Relaxed surfaces of Sb3Sc4Te (P63/mmc)

Miller indices refer to the conventional cell with roughly a = 4.1 Å, c = 27.4 Å. A slab's termination, or an adsorbate's site, needn't be the most stable one. Unless it was free, the lattice is the bulk crystal's, which may come from another functional.

A (10-11) slab (18 Sb, 24 Sc and 6 Te atoms), relaxed in r2SCAN+rVV10 with the first 29 atoms held:
48
Lattice="4.1538 0 0 2.0769 27.2248 0 0 0 29.7575" pbc="T T F"
Sc 2.077 24.321 11.689
Sc 4.154 17.311 11.964
Sb 4.154 2.051 12.35
Sc 2.077 10.63 12.283
Sc 4.154 20.912 12.444
Sb 2.077 15.584 12.944
Sb 4.154 25.799 13.096
Sb 4.154 8.789 13.248
Sc 2.077 3.461 13.747
Sb 2.077 22.322 13.842
Sc 4.154 13.743 13.908
Sc 2.077 7.062 14.227
Sc 4.154 0.052 14.503
Te 4.154 18.795 14.582
Sb 2.077 11.949 14.879
Te 4.154 5.103 15.176
Sc 4.154 23.846 15.255
Sc 2.077 16.835 15.53
Sc 4.154 10.154 15.849
Sb 2.077 1.575 15.915
Sc 2.077 20.437 16.01
Sb 4.154 15.109 16.51
Sb 2.077 25.324 16.662
Sb 2.077 8.314 16.814
Sc 4.154 2.985 17.313
Sb 4.154 21.847 17.408
Sc 2.077 13.268 17.474
Sc 4.154 6.587 17.793
Sc 4.154 26.801 18.068
Te 4.154 19.667 7.462
Sc 4.154 24.851 8.514
Sc 2.077 17.824 8.642
Sc 2.077 21.204 8.895
Sb 4.154 15.961 9.275
Sb 2.077 26.479 9.408
Sb 4.154 22.731 10.254
Sc 2.077 14.242 10.473
Sc 2.077 0.507 11.081
Te 2.077 19.272 11.106
Sb 4.154 12.324 11.156
Te 2.077 4.645 18.619
Sb 4.154 11.567 18.596
Sc 2.077 9.644 19.29
Sb 4.154 1.003 19.597
Sb 4.154 7.924 20.486
Sc 2.077 2.658 20.687
Sc 2.077 6.049 21.113
Te 4.154 4.184 22.205

A (10-18) slab (30 Sb, 40 Sc and 10 Te atoms), relaxed in r2SCAN+rVV10 with the first 30 atoms held:
80
Lattice="4.1538 0 0 0 39.452 0 0 0 28.0235" pbc="T T F"
Sc 2.077 11.233 11.935
Sc 0 26.077 11.988
Sb 0 13.269 12.353
Sb 0 23.167 12.39
Te 2.077 37.944 12.371
Sc 2.077 15.226 12.687
Sc 2.077 34.952 12.687
Sc 0 0.609 12.876
Sc 0 20.335 12.876
Sb 2.077 2.566 13.21
Te 0 17.343 13.192
Sb 2.077 32.12 13.173
Sc 0 4.602 13.628
Sc 2.077 29.21 13.575
Sb 2.077 6.605 14.012
Sb 2.077 26.331 14.012
Sc 0 8.609 14.396
Sc 2.077 23.453 14.448
Sb 2.077 10.645 14.813
Te 0 35.32 14.832
Sb 2.077 20.543 14.851
Sc 0 12.602 15.147
Sc 0 32.328 15.147
Sc 2.077 17.711 15.337
Sc 2.077 37.437 15.337
Sb 0 29.496 15.633
Te 2.077 14.719 15.652
Sb 0 39.394 15.671
Sc 0 26.586 16.036
Sc 2.077 1.978 16.089
Te 2.077 3.544 7.428
Sc 0 5.649 8.044
Sc 2.077 0.631 8.094
Sb 2.077 7.706 8.112
Sb 2.077 37.27 8.066
Sc 0 9.716 8.796
Sb 2.077 11.809 8.932
Sb 2.077 31.533 8.889
Sc 2.077 34.4 8.909
Sc 0 13.756 9.58
Sb 2.077 15.899 9.734
Sc 2.077 28.749 9.738
Sb 2.077 25.836 9.757
Te 0 1.098 9.974
Sc 0 37.557 10.107
Sc 2.077 3.213 10.384
Sc 0 17.772 10.38
Sc 2.077 23.159 10.539
Te 2.077 20.032 10.582
Sb 0 34.747 10.747
Sb 0 5.169 10.793
Sc 0 31.822 11.004
Sc 2.077 7.207 11.121
Sb 0 9.212 11.567
Sb 0 28.964 11.592
Sb 0 23.699 16.431
Sb 0 3.999 16.456
Sc 2.077 6.004 16.903
Sc 0 20.841 17.019
Sb 0 8.042 17.23
Sb 0 17.916 17.277
Te 2.077 32.631 17.441
Sc 2.077 29.504 17.484
Sc 2.077 9.997 17.639
Sc 0 34.891 17.643
Sc 0 15.106 17.917
Te 0 12.113 18.05
Sc 2.077 23.914 18.286
Sb 2.077 26.827 18.267
Sb 2.077 36.764 18.289
Sc 0 38.907 18.443
Sb 2.077 1.401 19.091
Sc 2.077 18.263 19.114
Sb 2.077 21.13 19.135
Sc 0 3.495 19.228
Sb 2.077 5.505 19.912
Sc 2.077 12.58 19.93
Sc 0 7.562 19.979
Sb 2.077 15.393 19.957
Te 2.077 9.667 20.595

A (0001) slab (12 Sb, 16 Sc and 4 Te atoms), relaxed in r2SCAN+rVV10:
32
Lattice="4.1538 0 0 0 7.1947 0 0 0 41.8861" pbc="T T F"
Te 2.077 1.395 7.46
Sc 0 0.275 9.161
Sc 2.077 3.374 9.443
Sb 2.077 5.978 10.638
Sb 0 2.388 11.019
Sc 0 4.869 12.52
Sc 2.077 1.092 12.601
Sb 2.077 3.583 14.156
Sb 0 7.171 14.235
Sc 0 2.408 15.842
Sc 2.077 5.946 15.855
Sb 2.077 1.178 17.53
Sb 0 4.777 17.555
Sc 2.077 3.57 19.122
Sc 0 7.181 19.122
Te 0 2.377 20.948
Te 2.077 5.974 20.939
Sc 2.077 3.584 22.764
Sc 0 7.167 22.764
Sb 2.077 1.18 24.331
Sb 0 4.775 24.356
Sc 0 2.349 26.032
Sc 2.077 6.005 26.044
Sb 2.077 3.574 27.651
Sb 0 7.181 27.73
Sc 0 4.69 29.285
Sc 2.077 1.272 29.366
Sb 2.077 5.985 30.867
Sb 0 2.381 31.248
Sc 0 6.971 32.443
Sc 2.077 3.872 32.725
Te 0 4.992 34.426

A (10-17) slab (24 Sb, 32 Sc and 8 Te atoms), relaxed in r2SCAN+rVV10 with the first 27 atoms held:
64
Lattice="4.1538 0 0 2.0769 36.91 0 0 0 26.4244" pbc="T T F"
Te 2.077 20.524 11.084
Sb 4.154 29.547 11.303
Te 4.154 1.66 11.522
Sc 2.077 3.807 11.885
Sc 4.154 26.704 11.93
Sc 2.077 35.606 12.036
Sb 4.154 5.782 12.088
Sc 2.077 7.84 12.369
Sb 4.154 23.828 12.526
Sb 4.154 9.865 12.618
Sb 2.077 32.813 12.71
Sc 2.077 11.89 12.868
Sb 4.154 13.949 13.149
Sc 4.154 21.034 13.2
Sc 2.077 29.936 13.306
Sc 2.077 15.924 13.351
Te 4.154 18.07 13.714
Sb 2.077 27.093 13.933
Te 4.154 36.116 14.152
Sc 4.154 1.352 14.515
Sc 2.077 24.25 14.561
Sb 2.077 3.327 14.718
Sc 4.154 33.152 14.666
Sc 4.154 5.386 14.999
Sb 2.077 7.411 15.248
Sb 2.077 21.373 15.156
Sb 4.154 30.359 15.34
Sb 4.154 0.404 7.305
Sc 2.077 34.709 8.315
Sb 2.077 31.843 8.499
Te 2.077 4.135 8.915
Sc 2.077 1.148 9.106
Sc 4.154 6.162 9.326
Sb 2.077 8.214 9.314
Sc 2.077 29.142 9.506
Sc 4.154 10.221 9.825
Sb 2.077 12.309 9.833
Sb 2.077 26.249 9.772
Sb 4.154 35.278 10.139
Sc 4.154 14.272 10.35
Sb 2.077 16.406 10.363
Sc 4.154 32.361 10.578
Sc 2.077 23.626 10.706
Sc 4.154 18.3 10.909
Sc 4.154 9.453 15.556
Sb 2.077 11.514 15.721
Sc 4.154 27.342 15.81
Sc 4.154 13.494 16.018
Sc 2.077 18.602 15.978
Te 2.077 15.627 16.26
Sb 4.154 24.649 16.689
Te 2.077 33.803 16.897
Sc 4.154 21.797 16.956
Sc 4.154 36.019 16.98
Sc 2.077 30.988 17.07
Sb 4.154 0.972 17.529
Sc 2.077 3.099 17.524
Sb 4.154 19.02 17.987
Sb 4.154 5.061 18.05
Sc 2.077 7.146 18.051
Sc 4.154 16.207 18.108
Sc 2.077 11.241 18.499
Sb 4.154 9.189 18.588
Te 4.154 13.37 18.987

A (10-13) slab (24 Sb, 32 Sc and 8 Te atoms), relaxed in r2SCAN+rVV10 with the first 41 atoms held:
64
Lattice="4.1538 0 0 2.0769 29.064 0 0 0 31.9217" pbc="T T F"
Sb 4.154 5.858 11.934
Te 2.077 16.566 12.342
Sc 2.077 3.944 12.46
Sb 4.154 20.168 12.491
Sb 2.077 23.721 12.621
Sc 4.154 14.434 12.781
Sb 4.154 27.274 12.75
Te 4.154 1.812 12.899
Sb 2.077 12.52 13.307
Sc 4.154 10.499 13.79
Sc 4.154 17.808 14.13
Sc 2.077 21.298 14.235
Sb 2.077 8.521 14.291
Sc 4.154 24.808 14.347
Sc 2.077 28.298 14.451
Sc 4.154 6.543 14.791
Sb 2.077 4.522 15.275
Te 4.154 15.231 15.683
Sc 4.154 2.608 15.8
Sb 2.077 18.832 15.831
Sb 4.154 22.385 15.961
Sc 2.077 13.099 16.121
Sb 2.077 25.939 16.09
Te 2.077 0.476 16.239
Sb 4.154 11.184 16.647
Sc 2.077 9.163 17.13
Sc 2.077 16.472 17.47
Sb 4.154 7.185 17.631
Sc 4.154 19.962 17.575
Sc 2.077 23.473 17.687
Sc 4.154 26.963 17.791
Sc 2.077 5.208 18.131
Sb 4.154 3.187 18.615
Te 2.077 13.895 19.023
Sc 2.077 1.272 19.141
Sb 4.154 17.496 19.171
Sb 2.077 21.05 19.301
Sb 4.154 24.603 19.431
Sc 4.154 11.763 19.461
Te 2.077 28.204 19.579
Sb 2.077 9.848 19.987
Sc 4.154 20.644 7.664
Sc 2.077 23.772 7.885
Te 4.154 17.889 8.86
Sb 4.154 25.211 9.18
Sb 2.077 21.433 9.344
Sc 2.077 15.759 9.612
Sb 4.154 13.812 9.815
Sc 2.077 11.829 10.578
Sb 4.154 9.812 10.794
Sc 2.077 19.047 10.801
Sc 4.154 22.67 10.939
Sc 2.077 26.072 11.108
Sc 2.077 7.9 11.563
Sc 4.154 7.83 20.353
Sc 4.154 22.191 20.846
Sb 2.077 5.938 21.12
Sc 2.077 25.639 21.201
Sc 4.154 3.944 21.323
Sb 2.077 2.003 22.093
Sc 4.154 0.087 22.237
Sb 2.077 22.889 22.822
Te 4.154 27.095 22.98
Sc 4.154 24.413 23.693

A (10-17) slab (24 Sb, 32 Sc and 8 Te atoms), relaxed in r2SCAN+rVV10 with the first 27 atoms held:
64
Lattice="4.1538 0 0 2.0769 36.91 0 0 0 25.2013" pbc="T T F"
Sc 2.077 8.715 10.662
Sc 4.154 31.613 10.707
Sc 4.154 3.604 10.813
Sb 4.154 10.69 10.865
Sc 2.077 12.749 11.146
Sb 4.154 28.736 11.303
Sb 4.154 14.774 11.395
Sb 4.154 0.811 11.487
Sc 2.077 16.799 11.645
Sb 4.154 18.857 11.926
Sc 4.154 25.943 11.977
Sc 2.077 20.832 12.128
Sc 2.077 34.845 12.083
Te 4.154 22.979 12.491
Sb 2.077 32.002 12.71
Te 2.077 4.115 12.929
Sc 4.154 6.261 13.292
Sc 2.077 29.159 13.338
Sc 2.077 1.15 13.443
Sb 2.077 8.236 13.495
Sc 4.154 10.295 13.776
Sb 2.077 26.282 13.933
Sb 2.077 12.319 14.025
Sb 4.154 35.267 14.117
Sc 4.154 14.344 14.275
Sb 2.077 16.403 14.556
Sc 2.077 23.489 14.607
Sb 2.077 36.601 7.351
Te 2.077 8.894 7.661
Sc 4.154 11.02 8.109
Sb 2.077 13.067 8.077
Sc 2.077 33.979 8.337
Sc 2.077 6.08 8.53
Sb 2.077 31.107 8.529
Sc 4.154 15.104 8.599
Sb 2.077 17.194 8.612
Sb 2.077 3.349 8.782
Sc 4.154 19.172 9.128
Sb 2.077 21.311 9.141
Sc 2.077 0.415 9.282
Sc 2.077 28.501 9.491
Sc 4.154 23.217 9.665
Te 2.077 25.458 9.73
Sb 4.154 34.477 10.158
Te 4.154 6.598 10.397
Sc 4.154 18.375 14.79
Sc 4.154 32.414 14.805
Te 2.077 20.505 15.019
Sb 4.154 29.391 15.475
Te 4.154 1.735 15.707
Sc 2.077 3.969 15.757
Sc 4.154 26.435 15.763
Sc 2.077 35.727 15.884
Sb 4.154 5.845 16.301
Sc 2.077 7.965 16.294
Sb 4.154 23.799 16.721
Sb 4.154 9.937 16.818
Sc 2.077 12.015 16.823
Sc 4.154 21.008 16.872
Sc 2.077 30.492 16.958
Sb 2.077 33.157 16.96
Sb 4.154 14.052 17.349
Sc 2.077 16.092 17.316
Te 4.154 18.221 17.783

A (10-19) slab (30 Sb, 40 Sc and 10 Te atoms), relaxed in r2SCAN+rVV10 with the first 33 atoms held:
80
Lattice="4.1538 0 0 2.0769 42.148 0 0 0 27.708" pbc="T T F"
Sc 2.077 22.412 11.533
Te 2.077 19.406 11.673
Sb 4.154 8.639 11.865
Te 4.154 40.02 12.057
Sc 4.154 37.015 12.197
Sc 2.077 10.617 12.365
Sb 4.154 34.159 12.517
Sc 4.154 31.231 12.749
Sc 2.077 42.104 12.684
Sb 4.154 12.625 12.901
Sb 4.154 28.332 13.016
Sb 2.077 1.89 13.132
Sc 2.077 14.559 13.348
Sc 4.154 25.433 13.284
Sb 4.154 22.504 13.516
Sc 4.154 3.898 13.668
Sc 4.154 19.649 13.836
Te 4.154 16.643 13.976
Sb 2.077 5.876 14.168
Te 2.077 37.257 14.36
Sc 2.077 34.251 14.5
Sc 4.154 7.854 14.668
Sb 2.077 31.396 14.82
Sc 4.154 39.341 14.987
Sc 2.077 28.467 15.052
Sb 2.077 9.861 15.204
Sb 2.077 25.568 15.319
Sb 2.077 41.275 15.435
Sc 2.077 22.669 15.587
Sc 4.154 11.796 15.651
Sb 2.077 19.741 15.819
Sc 2.077 1.135 15.971
Sc 2.077 16.885 16.139
Te 2.077 3.212 7.427
Sb 4.154 39.607 7.721
Sc 2.077 0.265 7.913
Sc 4.154 5.279 8.161
Sb 4.154 33.827 8.206
Sb 2.077 7.326 8.343
Sc 4.154 36.686 8.391
Sb 4.154 28.082 8.699
Sc 4.154 30.98 8.877
Sc 4.154 9.302 9.131
Sb 2.077 11.378 9.403
Te 4.154 22.471 9.427
Sc 4.154 25.302 9.453
Te 4.154 0.623 9.816
Sc 2.077 39.773 9.773
Sc 4.154 13.286 10.164
Sb 2.077 36.933 10.247
Sc 2.077 34.004 10.33
Sc 2.077 2.711 10.355
Sb 2.077 15.407 10.45
Sb 2.077 31.128 10.748
Sb 4.154 4.641 10.876
Sc 2.077 28.226 10.874
Sc 4.154 17.248 11.212
Sc 2.077 6.656 11.315
Sb 2.077 25.34 11.315
Te 2.077 13.883 16.178
Sb 4.154 3.152 16.459
Sc 4.154 31.291 16.668
Te 4.154 34.385 16.803
Sc 2.077 5.155 17.003
Sc 2.077 36.605 17.125
Sc 4.154 25.664 17.181
Sb 4.154 28.576 17.304
Sb 4.154 7.29 17.615
Sc 4.154 19.979 17.664
Sb 4.154 22.835 17.795
Sc 2.077 9.393 17.929
Sb 4.154 38.414 17.874
Sc 4.154 14.295 18.058
Sc 2.077 40.482 18.127
Sb 4.154 17.076 18.235
Te 4.154 11.363 18.649
Sb 2.077 0.2 18.906
Sc 4.154 2.167 19.097
Sb 2.077 4.055 20.019
Sc 4.154 5.843 19.97

A (10-12) slab (18 Sb, 24 Sc and 6 Te atoms), relaxed in r2SCAN+rVV10:
48
Lattice="4.1538 0 0 0 27.9287 0 0 0 27.645" pbc="T T F"
Te 0 18.818 7.622
Sc 2.077 16.87 8.583
Sb 0 14.965 8.944
Sc 0 23.547 9.134
Sc 2.077 20.142 9.243
Sb 0 0.709 9.867
Sc 2.077 13.119 9.859
Sb 2.077 25.091 10.132
Sb 0 11.164 10.251
Sb 0 21.379 10.824
Sc 2.077 9.364 11.15
Te 2.077 17.949 11.246
Sc 2.077 1.757 11.418
Sb 0 7.355 11.544
Sc 0 26.474 11.71
Sc 0 15.898 11.808
Sc 2.077 22.938 12.272
Sc 2.077 5.648 12.471
Sb 2.077 14.068 12.51
Te 0 3.52 12.919
Sc 0 19.365 12.852
Sc 0 12.148 13.169
Sb 2.077 27.673 13.423
Sb 2.077 10.258 13.823
Sb 0 24.222 13.823
Sb 2.077 20.77 14.222
Sc 0 8.367 14.476
Te 0 16.995 14.726
Sc 0 1.15 14.793
Sb 2.077 6.447 15.135
Sc 2.077 14.867 15.174
Sc 2.077 25.505 15.373
Sc 0 4.617 15.837
Sc 0 21.97 15.935
Sb 0 13.16 16.101
Sc 2.077 18.758 16.227
Te 2.077 2.566 16.399
Sc 2.077 11.151 16.495
Sb 0 27.064 16.821
Sb 0 9.351 17.394
Sb 2.077 23.353 17.513
Sc 2.077 7.396 17.786
Sb 0 19.806 17.778
Sc 2.077 0.374 18.402
Sc 0 24.897 18.512
Sb 0 5.55 18.702
Sc 2.077 3.645 19.062
Te 0 1.697 20.023

A (10-19) slab (30 Sb, 40 Sc and 10 Te atoms), relaxed in r2SCAN+rVV10 with the first 35 atoms held:
80
Lattice="4.1538 0 0 2.0769 42.148 0 0 0 28.3357" pbc="T T F"
Te 2.077 19.406 11.673
Sb 4.154 8.639 11.865
Te 4.154 40.02 12.057
Sc 4.154 37.015 12.197
Sc 2.077 10.617 12.365
Sb 4.154 34.159 12.517
Sc 4.154 31.231 12.749
Sc 2.077 42.104 12.684
Sb 4.154 12.625 12.901
Sb 4.154 28.332 13.016
Sb 2.077 1.89 13.132
Sc 2.077 14.559 13.348
Sc 4.154 25.433 13.284
Sb 4.154 22.504 13.516
Sc 4.154 3.898 13.668
Sc 4.154 19.649 13.836
Te 4.154 16.643 13.976
Sb 2.077 5.876 14.168
Te 2.077 37.257 14.36
Sc 2.077 34.251 14.5
Sc 4.154 7.854 14.668
Sb 2.077 31.396 14.82
Sc 4.154 39.341 14.987
Sc 2.077 28.467 15.052
Sb 2.077 9.861 15.204
Sb 2.077 25.568 15.319
Sb 2.077 41.275 15.435
Sc 2.077 22.669 15.587
Sc 4.154 11.796 15.651
Sb 2.077 19.741 15.819
Sc 2.077 1.135 15.971
Sc 2.077 16.885 16.139
Te 2.077 13.88 16.279
Sb 4.154 3.113 16.471
Te 4.154 34.493 16.663
Te 2.077 3.25 7.417
Sb 4.154 39.684 7.707
Sc 2.077 0.331 7.918
Sc 4.154 5.302 8.16
Sb 4.154 33.992 8.186
Sb 2.077 7.345 8.34
Sc 4.154 36.827 8.392
Sb 4.154 28.398 8.639
Sc 4.154 31.257 8.895
Sc 4.154 9.31 9.129
Sb 2.077 11.382 9.402
Sc 4.154 25.85 9.398
Te 4.154 0.658 9.824
Sc 2.077 39.825 9.769
Sc 4.154 13.285 10.16
Sc 2.077 34.071 10.34
Sb 2.077 36.989 10.253
Sc 2.077 2.731 10.355
Sb 2.077 15.398 10.439
Sb 2.077 31.177 10.757
Sb 4.154 4.654 10.876
Sc 2.077 28.272 10.896
Sb 2.077 25.152 11.124
Sc 4.154 17.209 11.217
Sc 2.077 6.662 11.314
Sc 2.077 22.304 11.714
Sc 4.154 31.311 16.658
Sc 2.077 5.135 17.029
Sc 2.077 36.689 17.126
Sc 4.154 25.671 17.162
Sb 4.154 28.591 17.29
Sb 4.154 7.219 17.468
Sc 4.154 19.977 17.647
Sb 4.154 22.835 17.747
Sb 4.154 38.49 17.895
Sc 4.154 14.261 18.146
Sc 2.077 9.238 18.175
Sb 4.154 17.063 18.234
Sc 2.077 40.61 18.172
Te 4.154 11.364 18.606
Sb 2.077 0.332 18.921
Sc 4.154 2.416 19.198
Sb 2.077 4.323 19.929
Sc 4.154 6.416 20.164
Te 2.077 8.285 20.875

A (10-14) slab (24 Sb, 32 Sc and 8 Te atoms), relaxed in r2SCAN+rVV10 with the first 32 atoms held:
64
Lattice="4.1538 0 0 0 30.5827 0 0 0 29.7375" pbc="T T F"
Sc 2.077 28.09 11.942
Te 2.077 18.424 12.224
Sc 0 0.965 12.427
Sc 0 16.256 12.427
Sb 2.077 14.296 12.74
Sb 0 21.987 12.765
Sc 0 12.234 13
Sb 2.077 10.214 13.282
Sb 2.077 25.505 13.282
Sc 0 8.193 13.563
Sb 2.077 6.131 13.823
Sb 0 29.023 13.799
Sc 0 4.171 14.136
Sc 0 19.462 14.136
Te 2.077 2.004 14.34
Sc 2.077 22.92 14.621
Sc 0 26.397 15.116
Te 0 16.731 15.398
Sc 2.077 14.564 15.601
Sc 2.077 29.855 15.601
Sb 0 12.603 15.915
Sb 2.077 20.294 15.939
Sc 2.077 10.542 16.174
Sb 0 8.521 16.456
Sb 0 23.812 16.456
Sc 2.077 6.5 16.737
Sb 0 4.439 16.997
Sb 2.077 27.331 16.973
Sc 2.077 2.478 17.311
Sc 2.077 17.77 17.311
Te 0 0.311 17.514
Sc 0 21.228 17.795
Sb 0 1.399 7.38
Sc 2.077 2.347 9.022
Sc 0 29.731 9.038
Te 0 20.085 9.053
Sb 0 15.957 9.427
Sc 2.077 17.934 9.424
Sb 0 11.885 9.953
Sc 2.077 13.917 9.955
Sb 0 27.057 10.005
Sb 0 7.824 10.479
Sc 2.077 9.909 10.487
Sb 2.077 0.09 10.706
Te 0 3.727 10.976
Sc 2.077 5.941 11.046
Sc 2.077 20.979 10.983
Sc 0 24.744 11.595
Sc 2.077 24.574 18.142
Sc 0 12.794 18.692
Te 2.077 15.008 18.762
Sc 0 28.339 18.755
Sb 0 18.645 19.032
Sc 0 8.826 19.251
Sb 2.077 10.911 19.258
Sb 2.077 22.261 19.732
Sc 0 4.818 19.782
Sb 2.077 6.85 19.785
Sc 0 0.801 20.313
Sb 2.077 2.777 20.31
Sc 0 16.387 20.715
Sc 2.077 19.587 20.699
Te 2.077 29.232 20.685
Sb 2.077 17.336 22.358

A (10-16) slab (24 Sb, 32 Sc and 8 Te atoms), relaxed in r2SCAN+rVV10 with the first 30 atoms held:
64
Lattice="4.1538 0 0 0 34.556 0 0 0 26.6375" pbc="T T F"
Sc 2.077 30.602 11.072
Te 0 2.273 11.446
Sc 2.077 4.44 11.644
Sc 0 21.718 11.644
Sb 0 6.425 11.696
Sc 2.077 8.499 11.82
Sb 0 10.537 11.914
Sb 2.077 27.815 11.914
Sc 2.077 12.575 12.009
Sb 0 14.649 12.132
Sc 2.077 16.634 12.184
Sc 0 33.912 12.184
Te 0 18.802 12.382
Sc 2.077 25.028 12.756
Sb 0 31.178 13.069
Sb 2.077 22.205 13.569
Sc 0 28.355 13.882
Te 2.077 0.026 14.255
Sc 0 2.193 14.453
Sb 2.077 4.178 14.505
Sc 2.077 19.471 14.453
Sc 0 6.252 14.629
Sb 2.077 8.29 14.723
Sb 0 25.568 14.723
Sc 0 10.328 14.818
Sb 2.077 12.402 14.941
Sc 0 14.387 14.993
Sc 2.077 31.665 14.993
Te 2.077 16.555 15.192
Sc 0 22.781 15.565
Sb 0 0.789 7.315
Sc 0 32.849 8.533
Te 2.077 4.544 8.656
Sb 2.077 8.622 8.742
Sc 0 6.587 8.914
Sb 2.077 12.713 8.945
Sb 0 30.021 8.954
Sc 2.077 1.598 9.087
Sc 0 10.646 9.1
Sb 2.077 16.786 9.148
Sc 2.077 23.617 9.132
Sc 0 14.684 9.317
Te 2.077 20.861 9.488
Sc 0 18.667 9.559
Sc 0 27.495 10.095
Sb 2.077 33.457 10.33
Sb 0 24.569 10.695
Sb 2.077 28.815 15.943
Sb 0 19.926 16.308
Sc 2.077 25.888 16.543
Sc 2.077 0.16 17.078
Te 0 32.523 17.149
Sc 2.077 4.144 17.321
Sb 0 2.042 17.49
Sc 2.077 8.181 17.537
Sc 0 29.766 17.505
Sc 0 17.229 17.551
Sb 0 6.115 17.693
Sc 2.077 12.241 17.723
Sb 2.077 23.363 17.683
Sb 0 10.205 17.896
Te 0 14.284 17.982
Sc 2.077 20.534 18.105
Sb 2.077 18.038 19.322

A (11-24) slab (36 Sb, 48 Sc and 12 Te atoms), relaxed in r2SCAN+rVV10:
96
Lattice="7.1947 0 0 0 28.2359 0 0 0 27.7259" pbc="T T F"
Sb 4.397 8.464 7.769
Sb 2.798 22.582 7.769
Sc 6.59 6.925 7.94
Sc 0.604 21.043 7.94
Sc 2.185 10.037 8.733
Sb 7.126 11.725 8.715
Sc 5.009 24.155 8.733
Sb 0.068 25.843 8.715
Te 5.781 4.481 8.91
Te 1.414 18.599 8.91
Sc 3.569 6.278 9.622
Sc 3.626 20.396 9.622
Sb 4.617 0.743 9.702
Sc 4.872 13.145 9.719
Sb 2.578 14.861 9.702
Sc 2.323 27.263 9.719
Sb 1.115 7.771 9.951
Sb 6.079 21.889 9.951
Sc 5.936 9.497 10.319
Sc 1.259 23.615 10.319
Sc 6.829 2.253 10.534
Sc 0.365 16.371 10.534
Te 2.196 3.936 10.791
Te 4.998 18.054 10.791
Sb 3.572 11.005 10.958
Sb 3.623 25.123 10.958
Sc 1.234 12.671 11.275
Sc 5.96 26.789 11.275
Sc 7.06 5.651 11.441
Sc 0.135 19.769 11.441
Sb 1.052 0.188 11.946
Sb 4.733 7.273 11.939
Sb 6.143 14.306 11.946
Sb 2.462 21.391 11.939
Sc 3.505 1.627 12.234
Sc 3.69 15.745 12.234
Sc 2.34 8.833 12.479
Sc 4.854 22.951 12.479
Sb 7.189 10.455 12.815
Sb 0.005 24.573 12.815
Te 5.818 3.398 12.956
Te 1.377 17.516 12.956
Sc 3.392 5.1 13.305
Sc 3.802 19.218 13.305
Sc 4.837 12.009 13.385
Sc 2.357 26.127 13.385
Sb 2.511 13.658 13.823
Sb 4.683 27.776 13.823
Sb 1.086 6.634 13.903
Sb 6.109 20.752 13.903
Sc 5.955 8.282 14.341
Sc 1.24 22.4 14.341
Sc 6.99 1.074 14.421
Sc 0.205 15.192 14.421
Te 2.22 2.776 14.77
Te 4.974 16.894 14.77
Sb 3.603 9.837 14.911
Sb 3.592 23.955 14.911
Sc 1.257 11.459 15.247
Sc 5.938 25.577 15.247
Sc 7.102 4.547 15.492
Sc 0.092 18.665 15.492
Sb 4.649 5.986 15.78
Sb 6.059 13.019 15.787
Sb 2.545 20.104 15.78
Sb 1.135 27.137 15.787
Sc 3.463 0.523 16.285
Sc 3.732 14.641 16.285
Sc 2.363 7.621 16.451
Sc 4.832 21.739 16.451
Sb 0.026 9.287 16.768
Sb 7.169 23.405 16.768
Te 5.794 2.238 16.935
Te 1.401 16.356 16.935
Sc 3.232 3.921 17.192
Sc 3.963 18.039 17.192
Sc 4.856 10.795 17.406
Sc 2.338 24.913 17.406
Sb 2.482 12.521 17.775
Sb 4.713 26.639 17.775
Sb 1.019 5.431 18.024
Sc 5.92 7.147 18.007
Sb 6.175 19.549 18.024
Sc 1.275 21.265 18.007
Sc 0.028 14.014 18.103
Sc 7.166 28.132 18.103
Te 2.184 1.693 18.816
Te 5.011 15.811 18.816
Sb 3.666 8.567 19.011
Sc 1.412 10.254 18.993
Sb 3.529 22.685 19.011
Sc 5.783 24.372 18.993
Sc 4.202 13.367 19.786
Sc 2.993 27.485 19.786
Sb 6.395 11.828 19.957
Sb 0.799 25.946 19.957

A (10-14) slab (24 Sb, 32 Sc and 8 Te atoms), relaxed in r2SCAN+rVV10:
64
Lattice="4.1538 0 0 0 30.5827 0 0 0 29.0619" pbc="T T F"
Sc 0 19.388 7.757
Sc 2.077 22.398 8.104
Te 0 16.576 8.743
Sb 0 12.51 9.274
Sc 2.077 14.437 9.32
Sb 2.077 20.022 9.517
Sb 0 23.69 9.486
Sb 0 8.484 9.662
Sc 2.077 10.488 9.811
Sb 2.077 27.238 9.978
Sb 0 4.432 10.115
Sc 2.077 6.488 10.216
Te 0 0.407 10.654
Sc 2.077 2.475 10.705
Sc 2.077 17.536 10.79
Sc 0 21.184 11.196
Sc 2.077 24.74 11.332
Sc 0 28.154 11.679
Te 2.077 14.939 12.15
Sc 0 12.808 12.277
Sb 0 18.515 12.525
Sb 2.077 10.874 12.624
Sc 0 8.815 12.656
Sb 2.077 22.131 12.93
Sb 2.077 6.825 13.033
Sc 0 4.799 13.11
Sb 0 25.628 13.246
Sc 0 0.763 13.535
Sb 2.077 2.776 13.503
Te 2.077 29.201 13.791
Sc 0 16.073 14.05
Sc 2.077 19.496 14.351
Sc 0 23.051 14.711
Sc 2.077 26.474 15.012
Te 0 13.346 15.271
Sc 2.077 11.201 15.527
Sb 0 9.189 15.559
Sb 2.077 16.919 15.816
Sb 0 5.14 16.029
Sc 2.077 7.166 15.952
Sb 0 20.416 16.132
Sb 0 1.091 16.438
Sc 2.077 3.15 16.406
Sb 2.077 24.032 16.536
Sc 2.077 29.739 16.785
Te 0 27.608 16.912
Sc 2.077 14.394 17.383
Sc 0 17.807 17.73
Sc 2.077 21.363 17.865
Sc 0 25.011 18.272
Sc 0 9.489 18.357
Te 2.077 11.557 18.408
Sc 0 5.477 18.846
Sb 2.077 7.532 18.947
Sb 0 15.309 19.084
Sc 0 1.477 19.251
Sb 2.077 3.481 19.4
Sb 0 22.525 19.545
Sb 2.077 18.858 19.576
Sc 0 28.111 19.742
Sb 2.077 30.037 19.788
Te 2.077 25.971 20.319
Sc 0 20.15 20.958
Sc 2.077 23.159 21.305
